Relaxed structures from a DFT study of an O vacancy holding one H in amorphous In-Ga-Zn oxide (In:Ga:Zn = 1:1:4)

They can include metastable forms and reference structures, such as a clean host or a free molecule. Learned potentials proposed many of the starting structures, and made any amorphous part.

A periodic cell (Ga12HIn12O83Zn48, charge +1), relaxed in r2SCAN:
156
Lattice="12.5053 0 0 0 12.5053 0 0 0 12.5053" pbc="T T T"
O 1.158 1.86 0.277
Zn 11.118 7.327 0.395
Ga 3.673 5.19 0.61
In 7.786 5.536 0.565
O 9.91 5.722 0.563
Zn 3.598 8.456 0.578
O 5.307 11.066 0.572
O 5.515 8.084 0.706
Zn 1.099 9.39 0.696
O 10.464 12.141 0.684
Zn 6.682 9.717 0.792
O 1.75 5.262 1.016
O 5.993 2.799 1.137
O 0.507 11.14 1.132
Ga 7.447 1.698 1.238
In 10.847 1.772 1.236
Zn 1.181 3.45 1.42
Zn 1.4 0.361 1.578
O 8.975 2.602 1.699
O 2.282 8.347 1.997
O 3.216 0.644 2.091
O 11.784 3.528 2.143
Zn 1.153 6.694 2.223
In 5.036 12.213 2.222
Zn 10.696 5.11 2.301
O 11.702 6.831 2.258
O 4.282 5.257 2.385
O 7.06 5.885 2.436
Zn 5.49 7.033 2.413
Zn 5.898 4.114 2.547
O 7.099 9.595 2.615
O 6.982 0.56 2.667
O 12.242 0.805 2.669
In 11.423 11.338 2.662
O 1.855 3.192 3.359
O 11.986 9.416 3.394
Zn 8.811 3.206 3.614
Ga 11.02 7.864 3.646
O 9.561 11.178 3.581
O 9.198 8.014 3.682
Zn 2.911 1.576 3.792
Ga 8.475 9.713 3.843
Zn 2.999 4.739 3.882
O 9.568 4.974 3.887
Zn 2.897 8.192 3.856
Zn 8.68 0.303 4.034
In 12.315 2.687 3.982
O 6.92 3.339 3.986
Zn 8.159 6.337 4.002
O 4.848 7.93 4.01
O 1.822 6.406 4.129
Zn 5.808 9.634 4.129
O 5.025 11.388 4.093
O 9.979 1.767 4.18
Zn 6.218 1.504 4.288
O 4.509 2.2 4.667
Zn 0.598 9.67 4.972
O 11.385 6.845 5.137
O 2.44 0.27 5.237
O 2.564 9.594 5.171
O 7.386 9.987 5.327
Zn 3.592 11.245 5.323
O 12.232 4.378 5.431
Zn 5.847 4.062 5.451
O 4.128 5.1 5.486
O 6.857 5.905 5.479
Ga 0.589 6.165 5.519
O 12.25 11.304 5.526
O 7.441 0.683 5.594
Zn 10.308 4.932 5.723
Zn 5.056 6.861 5.656
O 12.352 1.726 5.808
Ga 0.825 0.178 6.084
Zn 10.407 1.648 6.08
O 0.685 8.151 6.308
Zn 4.089 1.877 6.49
O 9.963 9.269 6.531
In 6.745 11.518 6.638
Zn 10.75 11.032 6.72
O 9.416 3.248 6.761
Zn 11.293 7.948 6.788
O 4.848 10.611 6.942
O 2.377 2.887 6.968
O 5.953 2.907 7.035
Zn 0.431 3.315 7.017
Zn 3.052 4.676 7.039
Ga 7.668 6.122 7.122
O 9.518 6.197 7.06
O 9.775 0.181 7.17
O 1.283 5.626 7.225
In 2.451 8.775 7.191
O 4.277 7.715 7.266
In 7.808 1.895 7.422
O 7.169 7.856 7.452
Ga 8.594 8.979 7.654
O 0.951 0.245 7.896
O 3.971 0.833 8.113
O 7.471 10.292 8.268
Zn 2.187 1.582 8.441
In 5.642 9.046 8.356
Zn 3.84 11.473 8.424
O 6.776 0.335 8.499
O 7.033 5.182 8.54
Zn 10.147 3.533 8.589
O 2.317 10.322 8.607
O 11.987 3.034 8.676
Zn 5.595 3.903 8.666
O 11.149 10.739 8.698
O 11.833 7.429 8.774
O 3.881 4.832 8.853
Ga 0.867 6.368 8.873
Zn 10.095 6.546 8.885
Zn 3.934 6.722 9.051
Zn 0.517 11.417 9.131
In 10.213 0.181 9.213
O 2.178 7.666 9.164
O 9.033 2 9.27
O 9.275 8.356 9.361
Zn 5.203 1.046 9.609
O 9.871 5 9.879
O 5.199 10.75 9.884
Zn 7.143 11.381 9.863
O 5.233 7.764 9.981
In 11.318 9.104 10.047
O 2.044 2.349 10.162
O 6.01 2.709 10.169
Zn 7.906 5.303 10.17
Zn 2.723 4.157 10.265
O 1.077 5.254 10.312
Zn 2.097 9.274 10.308
H 8.931 11.825 10.322
O 11.923 0.338 10.439
In 0.039 2.356 10.6
Zn 7.886 2.209 10.795
O 0.391 10.248 10.773
O 4.058 0.425 11.147
Ga 8.56 8.537 11.118
O 7.58 6.999 11.433
Ga 4.34 11.159 11.521
O 8.056 4.021 11.644
Ga 5.52 7.055 11.621
O 7.742 10.125 11.649
Zn 10.092 4.32 11.702
Zn 1.473 6.372 11.824
O 10.244 8.688 11.836
Zn 2.906 1.733 11.912
O 11.009 2.72 11.889
Zn 5.549 3.421 11.879
O 3.015 9.878 11.881
O 3.561 3.674 12.025
O 3.475 6.73 12.012
Zn 12.068 11.681 11.989
O 7.718 0.819 12.145
Zn 8.858 11.762 12.177
O 0.387 7.853 12.261
O 5.682 5.368 12.385

A periodic cell (Ga12HIn12O83Zn48, charge +1), relaxed in HSE06:
156
Lattice="12.5053 0 0 0 12.5053 0 0 0 12.5053" pbc="T T T"
O 1.17 1.844 0.302
Zn 11.115 7.331 0.399
Ga 3.666 5.19 0.603
In 7.791 5.553 0.553
O 9.908 5.724 0.57
Zn 3.591 8.456 0.556
O 5.298 11.075 0.569
O 5.504 8.083 0.695
Zn 1.104 9.393 0.695
O 10.471 12.147 0.673
Zn 6.664 9.717 0.788
O 1.75 5.256 1.015
O 6.01 2.804 1.126
O 0.496 11.137 1.122
Ga 7.444 1.688 1.241
In 10.861 1.777 1.234
Zn 1.177 3.441 1.431
Zn 1.397 0.354 1.592
O 8.985 2.556 1.708
O 2.288 8.349 1.989
O 3.21 0.615 2.131
O 11.781 3.523 2.166
Zn 1.155 6.698 2.217
In 5.023 12.202 2.221
Zn 10.704 5.117 2.307
O 11.701 6.844 2.265
O 4.284 5.25 2.368
O 7.069 5.884 2.418
Zn 5.492 7.023 2.399
Zn 5.91 4.116 2.53
O 7.112 9.571 2.602
In 11.404 11.337 2.618
O 6.95 0.558 2.661
O 12.219 0.796 2.668
O 1.851 3.18 3.373
O 11.969 9.441 3.403
O 9.555 11.177 3.541
Zn 8.814 3.2 3.612
Ga 11.025 7.876 3.649
O 9.207 8.018 3.689
Zn 2.918 1.569 3.817
Zn 2.909 8.192 3.845
Ga 8.478 9.712 3.826
Zn 3.001 4.741 3.875
O 9.567 4.97 3.887
Zn 8.683 0.294 4.044
In 12.319 2.682 3.987
O 6.917 3.341 3.98
Zn 8.162 6.334 3.993
O 4.855 7.916 4.001
O 1.821 6.404 4.124
Zn 5.824 9.622 4.115
O 5.001 11.348 4.062
O 9.967 1.76 4.201
Zn 6.231 1.507 4.292
O 4.519 2.178 4.688
Zn 0.596 9.684 4.976
O 11.396 6.856 5.134
O 2.561 9.584 5.165
O 2.433 0.263 5.263
O 7.397 10.003 5.308
Zn 3.582 11.237 5.298
O 12.231 4.381 5.429
Zn 5.859 4.057 5.458
O 4.133 5.089 5.484
O 6.866 5.903 5.487
Ga 0.592 6.167 5.512
O 7.435 0.664 5.606
Zn 5.058 6.849 5.647
O 12.269 11.296 5.594
Zn 10.311 4.934 5.717
O 12.352 1.728 5.802
Ga 0.825 0.188 6.112
Zn 10.407 1.652 6.093
O 0.694 8.154 6.309
Zn 4.097 1.89 6.512
O 9.965 9.265 6.558
In 6.755 11.5 6.64
Zn 10.745 11.03 6.742
O 9.392 3.231 6.773
Zn 11.306 7.954 6.786
O 4.869 10.602 6.943
O 2.377 2.892 6.988
O 5.969 2.909 7.048
Zn 0.432 3.316 7.013
Zn 3.05 4.681 7.04
Ga 7.675 6.123 7.125
O 9.521 6.186 7.064
O 9.777 0.181 7.186
O 1.285 5.639 7.216
In 2.454 8.78 7.178
O 4.275 7.726 7.256
In 7.803 1.876 7.426
O 7.176 7.856 7.447
Ga 8.6 8.967 7.675
O 0.935 0.276 7.92
O 3.973 0.83 8.128
In 5.647 9.034 8.343
O 7.467 10.277 8.267
Zn 3.859 11.464 8.416
O 6.777 0.322 8.494
Zn 2.202 1.584 8.457
O 7.037 5.203 8.548
Zn 10.124 3.525 8.592
O 2.311 10.333 8.573
O 11.974 3.063 8.671
Zn 5.608 3.919 8.671
O 11.127 10.735 8.723
O 11.838 7.439 8.781
O 3.885 4.841 8.851
Ga 0.879 6.39 8.858
Zn 10.114 6.538 8.88
Zn 3.935 6.734 9.041
O 2.184 7.684 9.146
Zn 0.495 11.418 9.115
In 10.183 0.166 9.22
O 9.024 1.985 9.276
O 9.276 8.344 9.371
Zn 5.206 1.051 9.615
O 9.865 5.002 9.879
O 5.19 10.745 9.887
Zn 7.13 11.366 9.856
O 5.245 7.763 9.972
In 11.315 9.101 10.047
O 2.01 2.365 10.171
O 6.012 2.714 10.171
Zn 7.91 5.313 10.179
Zn 2.713 4.165 10.256
O 1.088 5.283 10.294
Zn 2.1 9.304 10.282
H 8.929 11.81 10.323
O 11.886 0.349 10.433
In 0.009 2.351 10.563
Zn 7.879 2.214 10.802
O 0.383 10.246 10.757
O 4.047 0.426 11.147
Ga 8.567 8.541 11.123
O 7.586 7.011 11.442
Ga 4.335 11.167 11.52
Ga 5.52 7.059 11.615
O 8.063 4.028 11.655
Zn 10.092 4.323 11.702
O 7.754 10.122 11.657
Zn 1.471 6.372 11.825
O 10.251 8.691 11.827
Zn 2.889 1.745 11.899
O 11.06 2.754 11.915
Zn 5.549 3.436 11.879
O 3.013 9.885 11.868
O 3.565 3.683 12.014
O 3.478 6.724 12.007
Zn 12.069 11.683 11.974
O 7.716 0.816 12.148
Zn 8.85 11.763 12.196
O 0.388 7.848 12.276
O 5.694 5.38 12.375

A periodic cell (Ga12HIn12O83Zn48, net moment 1 μB), relaxed in r2SCAN:
156
Lattice="12.5053 0 0 0 12.5053 0 0 0 12.5053" pbc="T T T"
O 0.458 7.867 0.119
O 1.287 1.722 0.382
Zn 11.165 7.191 0.384
O 9.958 5.613 0.548
Ga 3.677 5.163 0.562
In 7.828 5.431 0.565
Zn 3.515 8.53 0.554
O 5.432 11.118 0.56
O 5.489 8.109 0.756
Zn 6.749 9.684 0.829
O 1.768 5.198 0.984
O 6.012 2.774 1.1
Ga 7.525 1.737 1.202
O 0.435 11.087 1.275
O 10.227 12.251 1.313
In 10.819 1.763 1.353
Zn 1.23 3.372 1.359
Zn 0.792 9.219 1.49
Zn 1.467 0.265 1.651
O 8.962 2.801 1.673
O 11.839 3.501 2.127
O 2.385 8.263 2.11
Zn 1.189 6.571 2.234
O 3.276 0.354 2.284
Zn 10.694 5.037 2.3
O 11.723 6.739 2.336
In 5.179 12.104 2.302
O 4.284 5.225 2.358
O 7.076 5.876 2.411
Zn 5.45 6.965 2.372
Zn 5.904 4.09 2.505
O 7.054 0.61 2.655
O 7.144 9.81 2.677
O 12.421 0.846 2.819
In 11.428 11.488 2.962
O 1.944 3.178 3.341
O 12.08 9.361 3.304
Zn 8.816 3.218 3.638
O 9.217 8.004 3.631
Ga 11.039 7.823 3.662
Zn 2.937 1.522 3.787
Zn 8.654 0.27 3.913
Zn 3.059 4.7 3.907
O 9.594 4.984 3.908
Zn 2.973 8.076 3.94
Ga 8.502 9.684 3.94
In 12.44 2.726 3.973
O 6.92 3.377 3.975
Zn 8.166 6.319 3.978
O 4.923 7.858 4.027
O 9.973 1.72 4.068
Zn 5.826 9.556 4.141
O 9.654 11.12 4.06
O 1.851 6.369 4.159
Zn 6.222 1.554 4.261
O 5.184 11.397 4.264
O 4.506 2.217 4.652
Zn 0.657 9.677 4.951
O 2.618 9.595 5.11
O 11.401 6.915 5.221
O 2.438 0.288 5.316
Zn 3.585 11.269 5.302
O 12.253 11.356 5.342
O 12.264 4.43 5.382
O 7.366 9.796 5.401
O 7.43 0.665 5.5
Zn 5.876 4.086 5.457
O 4.157 5.118 5.507
O 6.927 5.89 5.498
Ga 0.604 6.204 5.539
Zn 10.342 4.992 5.727
Zn 5.158 6.848 5.709
O 12.318 1.78 5.807
Zn 10.364 1.677 5.988
Ga 0.776 0.228 6.068
O 0.754 8.223 6.308
O 9.953 9.253 6.446
Zn 10.587 11.101 6.432
In 6.618 11.491 6.444
Zn 4.09 1.927 6.484
O 9.349 3.259 6.65
O 2.358 2.944 6.947
Zn 11.376 8.075 6.867
O 4.775 10.528 6.931
O 5.925 2.928 7.02
Zn 0.427 3.396 6.976
O 9.713 0.22 7.099
Zn 3.057 4.732 7.061
O 1.284 5.695 7.245
Ga 7.724 6.072 7.16
O 9.563 6.13 7.154
In 2.571 8.793 7.153
In 7.795 1.85 7.332
O 4.33 7.663 7.293
O 7.18 7.789 7.492
Ga 8.546 8.996 7.537
O 0.805 0.342 7.907
O 3.877 0.868 8.095
O 7.413 10.313 8.104
O 6.586 0.364 8.227
Zn 2.14 1.632 8.411
In 5.679 9.022 8.384
O 11.245 10.802 8.4
Zn 3.926 11.503 8.415
Zn 10.015 3.637 8.486
O 2.381 10.359 8.52
O 11.906 3.288 8.58
O 7.038 5.139 8.554
Zn 5.576 3.901 8.673
O 11.837 7.576 8.784
Zn 0.628 11.232 8.843
O 3.843 4.81 8.895
Ga 0.856 6.501 8.873
Zn 10.137 6.652 8.976
Zn 3.941 6.704 9.118
O 2.235 7.731 9.145
In 10.181 0.085 9.177
O 9.019 2.017 9.182
O 9.226 8.465 9.315
Zn 5.181 1.091 9.525
Zn 7.127 11.518 9.607
O 5.29 10.787 9.84
O 9.87 5.041 9.888
O 5.26 7.752 10.013
In 11.14 9.415 10.01
O 1.832 2.353 10.149
O 6.042 2.681 10.146
H 8.525 12.06 10.061
Zn 7.911 5.318 10.184
In 12.275 2.169 10.292
Zn 2.57 4.163 10.266
O 1.065 5.413 10.328
Zn 2.159 9.32 10.314
O 0.478 10.281 10.591
Zn 7.923 2.144 10.757
O 10.557 11.441 11.043
O 4.084 0.445 11.075
Ga 8.596 8.493 11.15
O 7.588 6.958 11.464
Ga 4.471 11.203 11.507
O 8.072 3.971 11.603
Zn 10.118 4.206 11.658
Ga 5.541 7.072 11.677
O 10.34 8.435 11.712
Zn 2.845 1.693 11.797
Zn 5.537 3.391 11.845
O 3.193 9.911 11.783
O 7.906 10.036 11.835
O 11.066 2.598 11.901
O 3.548 3.655 11.945
Zn 1.479 6.48 11.86
O 3.484 6.752 12.033
Zn 12.107 11.259 12.108
O 7.904 0.829 12.168
Zn 9.024 11.713 12.276
O 5.676 5.348 12.389

A periodic cell (Ga12HIn12O83Zn48, net moment 1 μB), relaxed in HSE06:
156
Lattice="12.5053 0 0 0 12.5053 0 0 0 12.5053" pbc="T T T"
O 0.46 7.835 0.159
O 1.281 1.727 0.387
Zn 11.154 7.195 0.399
In 7.824 5.46 0.55
Zn 3.513 8.532 0.543
Ga 3.676 5.167 0.557
O 9.945 5.616 0.561
O 5.418 11.122 0.557
O 5.482 8.108 0.741
Zn 6.735 9.69 0.825
O 1.775 5.194 0.988
O 6.025 2.773 1.094
Ga 7.526 1.728 1.204
In 10.829 1.769 1.344
O 0.431 11.091 1.272
O 10.27 12.262 1.273
Zn 1.226 3.371 1.376
Zn 0.791 9.227 1.497
Zn 1.456 0.273 1.655
O 8.973 2.764 1.682
O 11.832 3.491 2.148
O 2.39 8.281 2.107
Zn 1.183 6.589 2.215
O 3.269 0.396 2.269
Zn 10.692 5.036 2.31
O 4.29 5.223 2.344
O 11.714 6.738 2.35
In 5.147 12.13 2.274
O 7.083 5.875 2.395
Zn 5.459 6.967 2.363
Zn 5.916 4.092 2.49
O 7.027 0.604 2.648
O 7.161 9.742 2.663
O 12.408 0.842 2.829
In 11.418 11.491 2.935
O 12.075 9.367 3.306
O 1.937 3.177 3.356
Zn 8.811 3.206 3.639
Ga 11.044 7.826 3.671
O 9.227 7.995 3.657
Zn 2.943 1.525 3.806
Zn 8.638 0.255 3.925
Zn 3.057 4.715 3.893
O 9.587 4.97 3.915
Zn 2.979 8.085 3.93
Ga 8.505 9.673 3.928
In 12.445 2.72 3.978
O 6.91 3.375 3.972
Zn 8.164 6.308 3.974
O 4.924 7.857 4.02
O 9.648 11.111 3.996
O 9.945 1.702 4.088
Zn 5.835 9.564 4.122
O 1.845 6.375 4.15
O 5.143 11.376 4.193
Zn 6.227 1.549 4.266
O 4.512 2.196 4.677
Zn 0.655 9.688 4.954
O 2.614 9.587 5.118
O 11.412 6.915 5.223
O 2.424 0.272 5.307
Zn 3.586 11.261 5.279
O 12.264 4.427 5.384
O 7.368 9.83 5.38
O 12.249 11.356 5.362
O 7.417 0.65 5.517
Zn 5.879 4.081 5.463
O 4.154 5.11 5.506
O 6.927 5.888 5.508
Ga 0.606 6.199 5.53
Zn 10.343 4.99 5.727
Zn 5.151 6.841 5.696
O 12.313 1.779 5.799
Zn 10.357 1.667 5.995
Ga 0.773 0.23 6.067
O 0.753 8.232 6.31
Zn 4.098 1.941 6.511
O 9.953 9.254 6.473
Zn 10.608 11.092 6.465
In 6.645 11.481 6.469
O 9.334 3.239 6.669
Zn 11.38 8.07 6.867
O 4.804 10.541 6.919
O 2.354 2.943 6.969
O 5.939 2.932 7.033
Zn 0.422 3.384 6.974
O 9.713 0.208 7.112
Zn 3.05 4.73 7.061
In 2.561 8.79 7.146
O 1.289 5.712 7.234
Ga 7.725 6.08 7.162
O 9.561 6.125 7.157
In 7.789 1.841 7.343
O 4.328 7.686 7.281
O 7.189 7.799 7.486
Ga 8.564 8.987 7.574
O 0.805 0.34 7.901
O 3.881 0.865 8.11
O 7.417 10.299 8.116
O 6.593 0.359 8.237
Zn 2.14 1.618 8.421
In 5.683 9.018 8.369
O 11.241 10.799 8.42
Zn 3.938 11.495 8.399
Zn 10.011 3.615 8.498
O 2.381 10.361 8.496
O 11.904 3.282 8.583
O 7.038 5.165 8.562
Zn 5.589 3.916 8.68
O 11.842 7.574 8.788
Zn 0.625 11.232 8.837
O 3.849 4.824 8.887
Ga 0.866 6.513 8.862
Zn 10.156 6.636 8.975
Zn 3.943 6.719 9.104
O 2.237 7.741 9.132
In 10.162 0.073 9.18
O 9.014 1.997 9.189
O 9.237 8.455 9.332
Zn 5.178 1.096 9.538
Zn 7.121 11.507 9.611
O 5.281 10.784 9.838
O 9.866 5.035 9.892
O 5.27 7.755 10.002
In 11.143 9.418 10.016
O 6.04 2.688 10.15
H 8.527 12.056 10.078
O 1.82 2.36 10.151
Zn 7.916 5.321 10.189
In 12.272 2.186 10.292
Zn 2.574 4.166 10.254
O 1.077 5.428 10.313
Zn 2.165 9.342 10.293
O 0.474 10.276 10.587
Zn 7.917 2.148 10.763
O 10.557 11.436 11.026
O 4.077 0.445 11.086
Ga 8.608 8.496 11.161
O 7.594 6.969 11.466
Ga 4.465 11.206 11.501
O 8.069 3.98 11.617
Zn 10.108 4.21 11.67
Ga 5.535 7.079 11.667
O 10.35 8.439 11.712
Zn 2.837 1.708 11.799
Zn 5.54 3.403 11.849
O 3.193 9.914 11.772
O 7.915 10.03 11.844
O 11.087 2.616 11.906
O 3.554 3.666 11.939
Zn 1.48 6.466 11.862
O 3.484 6.75 12.029
Zn 12.107 11.275 12.099
O 7.9 0.827 12.17
Zn 9.031 11.717 12.266
O 5.683 5.362 12.378

A periodic cell (Ga12HIn12O83Zn48, charge -1), relaxed in r2SCAN:
156
Lattice="12.5053 0 0 0 12.5053 0 0 0 12.5053" pbc="T T T"
O 0.456 7.846 0.16
Zn 11.159 7.167 0.406
O 1.315 1.702 0.451
O 5.456 11.124 0.548
Ga 3.67 5.156 0.559
In 7.817 5.438 0.554
O 9.938 5.604 0.576
Zn 3.515 8.525 0.559
O 5.481 8.089 0.762
Zn 6.735 9.653 0.817
O 1.769 5.2 0.994
O 6.044 2.777 1.107
O 10.393 12.238 1.147
Ga 7.554 1.732 1.208
In 10.904 1.781 1.263
O 0.47 11.075 1.294
Zn 1.238 3.373 1.367
Zn 0.805 9.217 1.497
Zn 1.511 0.233 1.679
O 9.018 2.736 1.695
O 11.856 3.506 2.148
O 2.399 8.262 2.122
Zn 1.179 6.578 2.232
O 3.324 0.32 2.306
Zn 10.689 5.021 2.309
In 5.225 12.066 2.318
O 4.283 5.215 2.359
O 7.07 5.88 2.407
O 11.714 6.726 2.356
Zn 5.437 6.957 2.384
Zn 5.915 4.093 2.509
O 7.077 0.604 2.662
O 7.099 9.807 2.672
O 12.446 0.843 2.831
In 11.453 11.497 2.943
O 12.077 9.349 3.305
O 1.949 3.176 3.359
Zn 8.848 3.198 3.647
O 9.203 8.005 3.615
Ga 11.028 7.821 3.672
Zn 2.962 1.532 3.768
Zn 3.051 4.702 3.912
O 9.587 4.983 3.914
Ga 8.492 9.692 3.902
O 9.634 11.129 3.923
Zn 8.679 0.293 3.958
In 12.43 2.708 3.984
O 6.943 3.38 3.973
Zn 8.16 6.31 3.979
O 4.916 7.854 4.041
Zn 2.965 8.076 3.957
O 10.007 1.719 4.12
O 1.843 6.375 4.159
Zn 5.824 9.542 4.174
Zn 6.238 1.561 4.255
O 5.21 11.397 4.296
O 4.525 2.227 4.653
Zn 0.652 9.683 4.947
O 2.616 9.599 5.119
O 11.388 6.922 5.236
O 2.45 0.286 5.273
Zn 3.591 11.268 5.305
O 12.242 11.365 5.317
Zn 5.876 4.087 5.449
O 12.26 4.436 5.373
O 7.39 9.819 5.389
O 7.443 0.682 5.509
O 4.153 5.121 5.509
O 6.913 5.89 5.496
Ga 0.589 6.204 5.534
Zn 10.326 4.97 5.744
Zn 5.148 6.851 5.731
O 12.339 1.781 5.831
Ga 0.797 0.219 6.04
Zn 10.385 1.667 6.044
O 0.745 8.242 6.307
O 9.951 9.272 6.422
In 6.611 11.504 6.436
Zn 4.092 1.942 6.485
Zn 10.64 11.102 6.511
O 9.367 3.274 6.632
O 2.363 2.952 6.945
Zn 11.373 8.102 6.874
O 4.771 10.533 6.933
O 5.92 2.951 7.025
Zn 0.43 3.416 6.978
O 9.736 0.21 7.147
Zn 3.056 4.742 7.069
O 9.529 6.138 7.148
O 1.3 5.722 7.23
Ga 7.695 6.089 7.167
In 2.552 8.798 7.175
In 7.792 1.868 7.345
O 4.314 7.669 7.306
O 7.151 7.818 7.447
Ga 8.535 9.012 7.505
O 0.898 0.282 7.862
O 3.873 0.883 8.092
O 7.407 10.326 8.093
O 6.559 0.372 8.203
Zn 2.131 1.646 8.415
In 5.671 9.038 8.397
O 11.314 10.75 8.391
Zn 3.925 11.518 8.416
Zn 10.028 3.653 8.487
O 11.929 3.43 8.578
O 6.959 5.205 8.57
O 2.409 10.35 8.562
Zn 5.548 3.906 8.683
O 11.827 7.563 8.77
O 3.809 4.81 8.914
Ga 0.841 6.489 8.869
Zn 0.654 11.248 8.9
Zn 10.115 6.665 8.967
O 8.93 2.118 9.148
Zn 3.917 6.706 9.134
In 10.336 0.132 9.227
O 2.21 7.733 9.158
O 9.202 8.469 9.282
Zn 5.173 1.093 9.524
Zn 7.166 11.558 9.575
O 5.318 10.81 9.838
O 9.835 5.071 9.891
O 5.236 7.767 10.02
In 11.154 9.394 10.016
H 8.548 12.148 10.018
In 12.167 2.035 10.159
O 1.761 2.335 10.151
O 6.013 2.688 10.157
Zn 7.889 5.271 10.176
Zn 2.506 4.13 10.267
O 1.057 5.431 10.337
Zn 2.14 9.324 10.342
O 0.475 10.298 10.644
Zn 7.91 2.145 10.753
O 10.477 11.239 11.029
O 4.064 0.442 11.067
Ga 8.592 8.467 11.119
O 7.56 6.947 11.454
Ga 4.484 11.207 11.5
O 8.083 3.959 11.62
Zn 10.147 4.233 11.64
Ga 5.533 7.063 11.672
O 10.334 8.309 11.653
Zn 2.788 1.673 11.769
O 3.221 9.903 11.786
O 7.895 9.988 11.838
O 11.191 2.71 11.9
Zn 5.505 3.367 11.862
O 3.523 3.645 11.947
Zn 1.475 6.481 11.862
O 3.478 6.75 12.036
O 7.907 0.824 12.168
Zn 11.983 11.268 12.184
Zn 8.991 11.693 12.211
O 5.66 5.335 12.385

A periodic cell (Ga12HIn12O83Zn48, charge -1), relaxed in HSE06:
156
Lattice="12.5053 0 0 0 12.5053 0 0 0 12.5053" pbc="T T T"
O 0.457 7.818 0.199
O 1.296 1.708 0.442
Zn 11.148 7.17 0.423
In 7.816 5.462 0.543
O 5.44 11.129 0.548
Ga 3.67 5.161 0.553
O 9.928 5.605 0.588
Zn 3.514 8.528 0.55
O 5.475 8.091 0.748
Zn 6.725 9.666 0.814
O 1.776 5.197 0.998
O 6.047 2.772 1.101
O 10.408 12.258 1.135
Ga 7.55 1.726 1.208
In 10.899 1.788 1.259
O 0.46 11.079 1.294
Zn 1.231 3.372 1.377
Zn 0.798 9.223 1.511
Zn 1.488 0.248 1.678
O 9.017 2.712 1.7
O 2.401 8.28 2.118
O 11.845 3.494 2.164
Zn 1.177 6.594 2.216
O 3.307 0.387 2.275
Zn 10.688 5.02 2.32
O 4.289 5.215 2.346
In 5.177 12.115 2.278
O 7.078 5.875 2.394
O 11.708 6.724 2.371
Zn 5.45 6.961 2.374
Zn 5.923 4.093 2.494
O 7.044 0.601 2.653
O 7.135 9.718 2.657
O 12.43 0.84 2.842
In 11.439 11.502 2.921
O 12.073 9.355 3.309
O 1.942 3.18 3.369
Zn 8.839 3.185 3.648
Ga 11.039 7.821 3.685
O 9.221 7.991 3.652
Zn 2.962 1.538 3.792
Zn 3.05 4.719 3.898
O 9.582 4.966 3.922
Zn 2.972 8.085 3.947
Ga 8.5 9.673 3.899
O 9.628 11.115 3.872
Zn 8.655 0.267 3.954
In 12.439 2.705 3.985
O 6.929 3.376 3.971
Zn 8.162 6.299 3.978
O 4.92 7.854 4.032
O 9.971 1.693 4.128
Zn 5.835 9.556 4.138
O 1.839 6.381 4.154
O 5.164 11.377 4.206
Zn 6.242 1.553 4.266
O 4.529 2.202 4.68
Zn 0.651 9.695 4.953
O 2.614 9.592 5.126
O 11.403 6.923 5.244
O 2.43 0.265 5.257
Zn 3.595 11.262 5.277
O 12.233 11.364 5.333
O 12.261 4.431 5.373
O 7.386 9.853 5.366
O 7.432 0.662 5.525
Zn 5.881 4.084 5.458
O 4.152 5.114 5.507
O 6.916 5.89 5.508
Ga 0.591 6.194 5.527
Zn 10.323 4.955 5.748
Zn 5.144 6.847 5.715
O 12.332 1.779 5.817
Ga 0.789 0.22 6.034
Zn 10.374 1.654 6.039
O 0.747 8.257 6.314
Zn 4.105 1.957 6.515
O 9.948 9.271 6.453
Zn 10.649 11.097 6.536
In 6.644 11.491 6.467
O 9.358 3.257 6.638
Zn 11.382 8.1 6.877
O 4.803 10.548 6.915
O 2.357 2.949 6.961
O 5.936 2.952 7.038
Zn 0.42 3.403 6.976
Zn 3.047 4.737 7.066
O 9.742 0.205 7.165
O 1.303 5.736 7.221
Ga 7.699 6.097 7.171
O 9.53 6.126 7.157
In 2.549 8.796 7.166
O 4.318 7.693 7.294
In 7.79 1.857 7.356
O 7.166 7.826 7.451
Ga 8.558 9 7.556
O 0.892 0.279 7.852
O 3.876 0.879 8.107
O 7.414 10.31 8.11
O 6.568 0.364 8.216
Zn 2.129 1.628 8.42
In 5.678 9.034 8.385
O 11.31 10.743 8.412
Zn 3.945 11.51 8.399
Zn 10.02 3.64 8.493
O 2.415 10.353 8.533
O 11.922 3.419 8.579
O 6.964 5.224 8.577
Zn 5.563 3.92 8.691
O 11.834 7.564 8.778
O 3.815 4.82 8.904
Ga 0.854 6.503 8.859
Zn 0.652 11.239 8.883
Zn 10.138 6.65 8.969
O 8.913 2.12 9.147
Zn 3.923 6.718 9.118
O 2.219 7.743 9.141
In 10.349 0.13 9.233
O 9.216 8.456 9.306
Zn 5.17 1.094 9.538
Zn 7.173 11.548 9.584
O 5.313 10.808 9.836
O 9.832 5.067 9.899
O 5.248 7.766 10.009
In 11.159 9.395 10.03
H 8.568 12.157 10.028
O 1.746 2.339 10.147
In 12.158 2.042 10.163
O 6.007 2.693 10.162
Zn 7.894 5.279 10.184
Zn 2.506 4.132 10.253
O 1.071 5.449 10.323
Zn 2.155 9.345 10.317
O 0.479 10.289 10.635
Zn 7.903 2.151 10.756
O 10.485 11.227 11.029
O 4.057 0.441 11.079
Ga 8.604 8.473 11.136
O 7.567 6.96 11.462
Ga 4.481 11.209 11.494
O 8.074 3.971 11.634
Zn 10.134 4.234 11.653
Ga 5.53 7.071 11.666
O 10.343 8.318 11.664
Zn 2.776 1.687 11.766
O 3.223 9.905 11.775
O 7.9 9.991 11.84
O 11.188 2.713 11.903
Zn 5.505 3.381 11.866
O 3.524 3.656 11.94
Zn 1.477 6.471 11.867
O 3.478 6.751 12.034
O 7.903 0.824 12.168
Zn 11.999 11.279 12.168
Zn 9.002 11.7 12.205
O 5.665 5.349 12.378
